Relaxed structures: R-3m RbSmS2(11-20) on Pm-3m SrTiO3(100)

2 cells of RbSmS2(11-20) on 7 of SrTiO3(100), with [2-201] along [012]; the film is strained by +1.1% and −3.7% in the plane and +1.5% along its normal. The learned potential PET-MAD placed the film on the substrate, for up to three pairs of terminations. DFT then relaxed up to 6 Å on each side of the interface, with the rest of the substrate held and the rest of the film rigid, and the same atoms of each slab alone.

The interface (105 O, 18 Rb, 36 S, 18 Sm, 35 Sr and 35 Ti atoms), relaxed in r2SCAN+rVV10:
247
Lattice="3.902 7.804 0 -11.7059 3.902 0 0 0 50.4" pbc="T T F"
O -1.954 1.948 6.89
O -9.758 5.85 6.89
O -5.856 5.85 6.89
O -1.954 5.85 6.89
O 1.948 5.85 6.89
O -5.856 9.752 6.89
O -1.954 9.752 6.89
Sr -11.702 3.904 7.099
Sr -7.8 3.904 7.099
Sr -3.898 3.904 7.099
Sr 0.004 3.904 7.099
Sr -7.8 7.806 7.099
Sr -3.898 7.806 7.099
Sr 0.004 7.806 7.099
O -3.903 1.949 8.836
O -0.001 1.949 8.836
Ti -5.852 1.952 8.791
Ti -1.95 1.952 8.791
O -9.756 3.9 8.835
O -5.854 3.9 8.835
O -1.952 3.9 8.835
O 1.95 3.9 8.835
Ti -9.754 5.854 8.791
O -7.805 5.851 8.836
Ti -5.852 5.854 8.791
O -3.903 5.851 8.836
Ti -1.95 5.854 8.791
O -0.001 5.851 8.836
Ti 1.952 5.854 8.791
O -5.854 7.802 8.835
O -1.952 7.802 8.835
O 1.95 7.802 8.835
O -7.805 9.753 8.836
Ti -5.852 9.756 8.791
O -3.903 9.753 8.836
O -1.952 1.949 10.802
Sr -11.704 3.903 10.844
Sr -7.802 3.903 10.844
Sr -3.9 3.903 10.844
Sr 0.002 3.903 10.844
O -9.756 5.851 10.802
O -5.854 5.851 10.802
O -1.952 5.851 10.802
O 1.95 5.851 10.802
Sr -7.802 7.805 10.844
Sr -3.9 7.805 10.844
Sr 0.002 7.805 10.844
O -5.854 9.753 10.802
O -1.952 9.753 10.802
Ti -5.853 1.951 12.737
O -3.902 1.951 12.737
Ti -1.951 1.951 12.737
O 0 1.951 12.737
O -9.755 3.902 12.737
O -5.853 3.902 12.737
O -1.951 3.902 12.737
O 1.951 3.902 12.737
Ti -9.755 5.853 12.737
O -7.804 5.853 12.737
Ti -5.853 5.853 12.737
O -3.902 5.853 12.737
Ti -1.951 5.853 12.737
O 0 5.853 12.737
Ti 1.951 5.853 12.737
O -5.853 7.804 12.737
O -1.951 7.804 12.737
O 1.951 7.804 12.737
O -7.804 9.755 12.737
Ti -5.853 9.755 12.737
O -3.902 9.755 12.737
Sr 0 0 14.688
O -5.853 1.951 14.688
O -1.951 1.951 14.688
Sr -7.804 3.902 14.688
Sr -3.902 3.902 14.688
Sr 0 3.902 14.688
O -9.755 5.853 14.688
O -5.853 5.853 14.688
O -1.951 5.853 14.688
O 1.951 5.853 14.688
Sr -7.804 7.804 14.688
Sr -3.902 7.804 14.688
Sr 0 7.804 14.688
O -5.853 9.755 14.688
Ti -5.853 1.951 16.639
O -3.902 1.951 16.639
Ti -1.951 1.951 16.639
O 0 1.951 16.639
O -9.755 3.902 16.639
O -5.853 3.902 16.639
O -1.951 3.902 16.639
O 1.951 3.902 16.639
Ti -9.755 5.853 16.639
O -7.804 5.853 16.639
Ti -5.853 5.853 16.639
O -3.902 5.853 16.639
Ti -1.951 5.853 16.639
O 0 5.853 16.639
Ti 1.951 5.853 16.639
O -5.853 7.804 16.639
O -1.951 7.804 16.639
O 1.951 7.804 16.639
O -7.804 9.755 16.639
Ti -5.853 9.755 16.639
O -3.902 9.755 16.639
Sr 0 0 18.59
O -5.853 1.951 18.59
O -1.951 1.951 18.59
Sr -7.804 3.902 18.59
Sr -3.902 3.902 18.59
Sr 0 3.902 18.59
O -9.755 5.853 18.59
O -5.853 5.853 18.59
O -1.951 5.853 18.59
O 1.951 5.853 18.59
Sr -7.804 7.804 18.59
Sr -3.902 7.804 18.59
Sr 0 7.804 18.59
O -5.853 9.755 18.59
O 0.004 1.953 20.43
O -7.795 9.769 20.429
O -3.885 1.978 20.546
O -9.722 3.925 20.524
O -5.87 3.913 20.486
Ti -9.796 5.842 20.477
Ti 1.955 5.847 20.474
O -3.897 5.864 20.521
O -9.744 7.811 20.522
O -1.918 7.822 20.535
O 1.94 7.795 20.503
Ti -1.972 9.733 20.48
Ti -1.969 1.937 20.579
O -1.936 3.919 20.577
Ti -5.857 5.812 20.57
Ti -1.975 5.841 20.577
O 0.021 5.849 20.619
O -7.804 5.872 20.647
O -5.851 7.797 20.584
Ti -5.877 9.719 20.578
O -3.897 9.746 20.576
O -5.786 2.05 22.423
O 2.202 5.884 22.447
Sr 3.895 7.795 22.418
O -1.798 1.869 22.492
Sr -7.893 3.859 22.489
Sr -0.042 3.91 22.473
O -10.016 5.868 22.46
O -2.027 5.904 22.532
Sr -7.767 7.779 22.495
Sr -0.008 7.818 22.529
O -6.021 9.827 22.496
Sr -3.884 3.932 22.591
O -5.724 5.768 22.574
Sr -3.934 7.682 22.629
O -1.867 3.858 24.221
O -7.867 5.804 24.235
Ti 1.978 5.838 24.229
O 0.118 5.927 24.209
Ti -2.039 9.72 24.195
O -3.892 9.776 24.169
O -3.86 1.994 24.281
Ti -9.849 5.836 24.256
O -9.698 7.845 24.284
O -5.857 7.842 24.257
O -9.928 3.977 24.39
O 2.213 7.799 24.419
Ti -2.081 1.953 24.543
Ti -1.839 5.711 24.519
Ti -6.076 5.766 24.524
O -1.893 7.92 24.452
Ti -5.848 9.633 24.522
O -5.831 3.921 24.621
O -3.711 5.865 24.831
O -7.809 9.783 24.886
O 0.149 1.996 24.989
Sm -11.651 3.91 26.266
S -5.276 10.291 26.812
S -2.394 1.383 26.894
S -1.248 5.13 26.898
S -6.407 6.588 26.907
Rb -9.595 7.761 27
Rb -5.635 1.89 27.105
Sm -3.835 5.861 27.144
S 0.754 1.712 28.833
S -8.388 9.994 28.831
Sm -1.674 3.04 28.925
Rb -7.778 4.629 28.877
Rb 0.166 6.999 28.936
Sm -5.944 8.691 28.915
S -4.354 4.011 29.042
S -3.271 7.703 29.034
S -2.437 1.233 30.982
Sm -11.621 3.905 30.955
S -6.423 6.918 31.041
Rb -9.66 7.796 30.998
S -5.196 10.479 30.983
Rb -5.765 1.952 31.085
S -1.21 4.791 31.057
Sm -3.819 5.856 31.095
S 0.646 1.83 33.117
Sm -1.864 2.925 33.117
S -4.378 4.026 33.117
Rb -7.72 4.88 33.117
Rb 0.084 6.831 33.117
S -3.256 7.683 33.117
Sm -5.766 8.778 33.117
S -8.28 9.879 33.117
S -2.427 1.1 35.218
Rb -5.769 1.953 35.218
Sm -11.619 3.901 35.218
S -1.305 4.757 35.218
Sm -3.815 5.852 35.218
S -6.329 6.953 35.218
Rb -9.671 7.806 35.218
S -5.207 10.61 35.218
S 0.646 1.83 37.319
Sm -1.864 2.925 37.319
S -4.378 4.026 37.319
Rb -7.72 4.88 37.319
Rb 0.084 6.831 37.319
S -3.256 7.683 37.319
Sm -5.766 8.778 37.319
S -8.28 9.879 37.319
Rb -5.763 1.95 39.313
Sm -11.619 3.902 39.261
Sm -3.815 5.853 39.261
Rb -9.665 7.803 39.313
S -2.416 1.161 39.354
S -1.315 4.694 39.354
S -6.318 7.014 39.354
S -5.217 10.547 39.354
S 0.711 1.861 41.331
S -4.441 3.995 41.335
S -3.191 7.714 41.331
S -8.343 9.848 41.335
Sm -1.862 2.928 41.525
Rb -7.717 4.879 41.467
Rb 0.087 6.83 41.467
Sm -5.764 8.781 41.525
Sm -11.616 3.902 43.029
Sm -3.812 5.853 43.029
S -2.261 1.044 43.456
S -1.46 4.809 43.458
S -6.163 6.897 43.456
S -5.362 10.662 43.458
Rb -5.771 1.95 43.727
Rb -9.673 7.803 43.727

The strained slab of R-3m RbSmS2(11-20) alone (18 Rb, 36 S and 18 Sm atoms), relaxed in r2SCAN+rVV10:
72
Lattice="3.902 7.804 0 -11.7059 3.902 0 0 0 30.24" pbc="T T F"
Rb -5.739 1.932 6.482
Rb -9.641 7.785 6.482
S -2.311 1.026 6.739
S -1.355 4.785 6.739
S -6.213 6.879 6.739
S -5.257 10.638 6.739
Sm -11.588 3.881 7.107
Sm -3.784 5.832 7.107
Sm -1.834 2.905 8.707
Sm -5.736 8.758 8.707
Rb -7.686 4.857 8.783
Rb 0.118 6.808 8.783
S 0.778 1.823 8.88
S -4.445 3.989 8.879
S -3.124 7.676 8.88
S -8.347 9.842 8.879
S -2.436 1.125 10.926
S -1.232 4.686 10.927
S -6.338 6.978 10.926
S -5.134 10.539 10.927
Rb -5.736 1.931 10.967
Sm -11.589 3.881 11.007
Sm -3.785 5.832 11.007
Rb -9.638 7.784 10.967
S 0.677 1.809 13.02
Sm -1.833 2.904 13.019
S -4.348 4.005 13.02
Rb -7.689 4.859 13.019
Rb 0.115 6.809 13.019
S -3.225 7.662 13.02
Sm -5.736 8.757 13.019
S -8.25 9.858 13.02
S -2.397 1.078 15.121
Rb -5.738 1.932 15.12
Sm -11.588 3.88 15.12
S -1.274 4.735 15.121
Sm -3.784 5.83 15.12
S -6.299 6.931 15.121
Rb -9.64 7.785 15.12
S -5.176 10.588 15.121
S 0.677 1.809 17.222
Sm -1.833 2.904 17.221
S -4.348 4.005 17.222
Rb -7.689 4.859 17.221
Rb 0.115 6.809 17.221
S -3.225 7.662 17.222
Sm -5.736 8.757 17.221
S -8.25 9.858 17.222
Rb -5.733 1.929 19.216
Sm -11.588 3.881 19.164
Sm -3.784 5.832 19.164
Rb -9.635 7.782 19.216
S -2.386 1.139 19.257
S -1.284 4.673 19.257
S -6.288 6.992 19.257
S -5.186 10.526 19.257
S 0.741 1.839 21.233
S -4.411 3.974 21.238
S -3.161 7.692 21.233
S -8.313 9.826 21.238
Sm -1.832 2.906 21.428
Rb -7.686 4.857 21.37
Rb 0.118 6.808 21.37
Sm -5.734 8.759 21.428
Sm -11.585 3.881 22.931
Sm -3.781 5.832 22.931
S -2.23 1.023 23.359
S -1.43 4.788 23.361
S -6.132 6.876 23.359
S -5.332 10.641 23.361
Rb -5.74 1.928 23.63
Rb -9.642 7.781 23.63

The interface (105 O, 18 Rb, 36 S, 18 Sm, 35 Sr and 35 Ti atoms), relaxed in r2SCAN+rVV10:
247
Lattice="3.902 7.804 0 -11.7059 3.902 0 0 0 50.4" pbc="T T F"
O -3.856 1.979 6.817
O 0.046 1.979 6.817
O -9.717 3.936 6.811
O -5.815 3.936 6.811
O -1.913 3.936 6.811
O -7.758 5.881 6.817
O -3.856 5.881 6.817
O 0.046 5.881 6.817
O -9.717 7.838 6.811
O -5.815 7.838 6.811
O -1.913 7.838 6.811
O 1.989 7.838 6.811
O -7.758 9.783 6.817
O -3.856 9.783 6.817
Ti -2.012 1.905 6.905
Ti -9.816 5.807 6.905
Ti -5.914 5.807 6.905
Ti -2.012 5.807 6.905
Ti 1.89 5.807 6.905
Ti -5.914 9.709 6.905
Ti -2.012 9.709 6.905
Sr -7.839 3.886 8.645
Sr -3.937 3.886 8.645
Sr -0.035 3.886 8.645
Sr -7.839 7.788 8.645
Sr -3.937 7.788 8.645
Sr -0.035 7.788 8.645
Sr 3.867 7.788 8.645
O -5.834 1.957 8.745
O -1.932 1.957 8.745
O -9.736 5.859 8.745
O -5.834 5.859 8.745
O -1.932 5.859 8.745
O 1.969 5.859 8.745
O -5.834 9.761 8.745
Ti -1.994 1.948 10.713
O -3.88 1.952 10.695
O 0.022 1.952 10.695
O -9.727 3.902 10.696
O -5.825 3.902 10.696
O -1.923 3.902 10.696
Ti -9.798 5.85 10.713
Ti -5.896 5.85 10.713
Ti -1.994 5.85 10.713
Ti 1.908 5.85 10.713
O -7.782 5.854 10.695
O -3.88 5.854 10.695
O 0.022 5.854 10.695
O -9.727 7.804 10.696
O -5.825 7.804 10.696
O -1.923 7.804 10.696
O 1.979 7.804 10.696
O -7.782 9.755 10.695
Ti -5.896 9.752 10.713
O -3.88 9.755 10.695
Ti -1.994 9.752 10.713
Sr 0 0 12.635
O -5.853 1.951 12.635
O -1.951 1.951 12.635
Sr -7.804 3.902 12.635
Sr -3.902 3.902 12.635
Sr 0 3.902 12.635
O -9.755 5.853 12.635
O -5.853 5.853 12.635
O -1.951 5.853 12.635
O 1.951 5.853 12.635
Sr -7.804 7.804 12.635
Sr -3.902 7.804 12.635
Sr 0 7.804 12.635
O -5.853 9.755 12.635
Ti -5.853 1.951 14.586
O -3.902 1.951 14.586
Ti -1.951 1.951 14.586
O 0 1.951 14.586
O -9.755 3.902 14.586
O -5.853 3.902 14.586
O -1.951 3.902 14.586
O 1.951 3.902 14.586
Ti -9.755 5.853 14.586
O -7.804 5.853 14.586
Ti -5.853 5.853 14.586
O -3.902 5.853 14.586
Ti -1.951 5.853 14.586
O 0 5.853 14.586
Ti 1.951 5.853 14.586
O -5.853 7.804 14.586
O -1.951 7.804 14.586
O 1.951 7.804 14.586
O -7.804 9.755 14.586
Ti -5.853 9.755 14.586
O -3.902 9.755 14.586
Sr 0 0 16.537
O -5.853 1.951 16.537
O -1.951 1.951 16.537
Sr -7.804 3.902 16.537
Sr -3.902 3.902 16.537
Sr 0 3.902 16.537
O -9.755 5.853 16.537
O -5.853 5.853 16.537
O -1.951 5.853 16.537
O 1.951 5.853 16.537
Sr -7.804 7.804 16.537
Sr -3.902 7.804 16.537
Sr 0 7.804 16.537
O -5.853 9.755 16.537
Ti -5.853 1.951 18.488
O -3.902 1.951 18.488
Ti -1.951 1.951 18.488
O 0 1.951 18.488
O -9.755 3.902 18.488
O -5.853 3.902 18.488
O -1.951 3.902 18.488
O 1.951 3.902 18.488
Ti -9.755 5.853 18.488
O -7.804 5.853 18.488
Ti -5.853 5.853 18.488
O -3.902 5.853 18.488
Ti -1.951 5.853 18.488
O 0 5.853 18.488
Ti 1.951 5.853 18.488
O -5.853 7.804 18.488
O -1.951 7.804 18.488
O 1.951 7.804 18.488
O -7.804 9.755 18.488
Ti -5.853 9.755 18.488
O -3.902 9.755 18.488
Sr -0.022 0.054 20.401
O -1.891 1.993 20.404
Sr 0.024 3.849 20.401
Sr -7.764 3.931 20.403
Sr -3.942 3.875 20.402
O -9.814 5.812 20.404
O -5.76 5.887 20.433
O 1.951 5.852 20.386
Sr -7.828 7.771 20.381
Sr -3.901 7.804 20.426
Sr 0.024 7.837 20.381
O -2.045 9.721 20.432
O -2.043 5.864 20.49
O -5.762 9.742 20.49
O -3.905 1.931 22.174
O -7.801 5.87 22.176
O -0.03 5.842 22.331
O -9.741 7.797 22.309
O 1.938 7.81 22.307
O -7.775 9.765 22.332
O -9.724 3.876 22.436
O -5.851 3.901 22.409
O -1.986 3.928 22.439
Ti -1.966 5.84 22.352
Ti 1.952 5.855 22.365
Ti -5.837 9.771 22.351
Ti -1.986 1.969 22.453
O -0.001 1.952 22.469
Ti -9.72 5.839 22.453
Ti -5.893 5.873 22.5
O -1.96 7.756 22.505
O -5.845 7.852 22.509
Ti -1.908 9.74 22.498
O -3.889 5.872 22.642
O -3.916 9.738 22.64
Sr 0.05 7.683 24.07
Sr -7.856 7.927 24.073
Sr -7.783 3.884 24.205
Sr -3.928 3.925 24.209
Sr 0.112 3.899 24.167
O 1.951 5.854 24.201
Sr 3.791 7.809 24.167
O -5.507 1.936 24.302
O -2.193 1.937 24.291
O -9.515 5.865 24.29
O -6.198 5.862 24.304
Sr -3.895 7.808 24.45
O -1.669 5.715 24.762
O -6.134 9.899 24.763
Rb -3.966 1.363 26.937
S -4.37 5.904 26.907
Rb -7.721 6.448 26.942
S -3.425 9.717 26.906
S 0.676 3.836 27.014
Sm -1.742 5.15 26.983
S 3.237 7.885 27.015
Sm -6.054 10.47 26.983
Sm 0.007 1.958 28.885
S -2.519 3.226 28.93
S -9.175 4.59 28.931
Sm -3.896 7.811 28.908
Rb -5.845 3.905 28.987
Rb 1.956 5.86 29.038
S -1.246 6.86 28.977
S -6.548 8.761 28.978
S -4.492 6.032 31.044
S -3.3 9.589 31.044
S 0.619 3.735 31.076
Sm -1.916 4.899 31.079
Rb -7.835 6.766 31.065
S 3.294 7.985 31.075
Rb 0.047 8.851 31.064
Sm -5.876 10.722 31.079
Sm 0.006 1.956 33.132
S -2.508 3.056 33.132
Rb -5.849 3.91 33.132
S -9.189 4.762 33.133
Rb 1.955 5.861 33.132
S -1.385 6.713 33.133
Sm -3.896 7.809 33.132
S -6.41 8.909 33.132
S 0.566 3.787 35.234
Sm -1.945 4.882 35.233
S -4.459 5.983 35.234
Rb -7.8 6.837 35.233
S 3.345 7.934 35.234
Rb 0.004 8.787 35.233
S -3.336 9.64 35.234
Sm -5.847 10.735 35.233
Sm 0.006 1.956 37.334
S -2.508 3.056 37.335
Rb -5.849 3.91 37.334
S -9.189 4.762 37.335
Rb 1.955 5.861 37.334
S -1.385 6.713 37.335
Sm -3.896 7.809 37.334
S -6.41 8.909 37.335
Sm -1.945 4.883 39.277
Rb -7.795 6.833 39.329
Rb 0.009 8.784 39.329
Sm -5.847 10.736 39.277
S -0.546 0.191 39.37
S 0.556 3.724 39.37
S -4.448 6.044 39.37
S -3.346 9.577 39.37
S -9.125 4.793 41.346
S -1.321 6.744 41.346
S -2.571 3.025 41.35
S -6.473 8.878 41.35
Sm 0.008 1.958 41.541
Rb -5.846 3.909 41.483
Rb 1.958 5.86 41.483
Sm -3.894 7.811 41.541
Sm -1.941 4.883 43.044
Sm -5.843 10.736 43.044
S 0.41 3.84 43.474
S -4.292 5.927 43.471
S 3.512 7.878 43.471
S -3.492 9.693 43.474
Rb -7.802 6.833 43.742
Rb 0.002 8.784 43.742
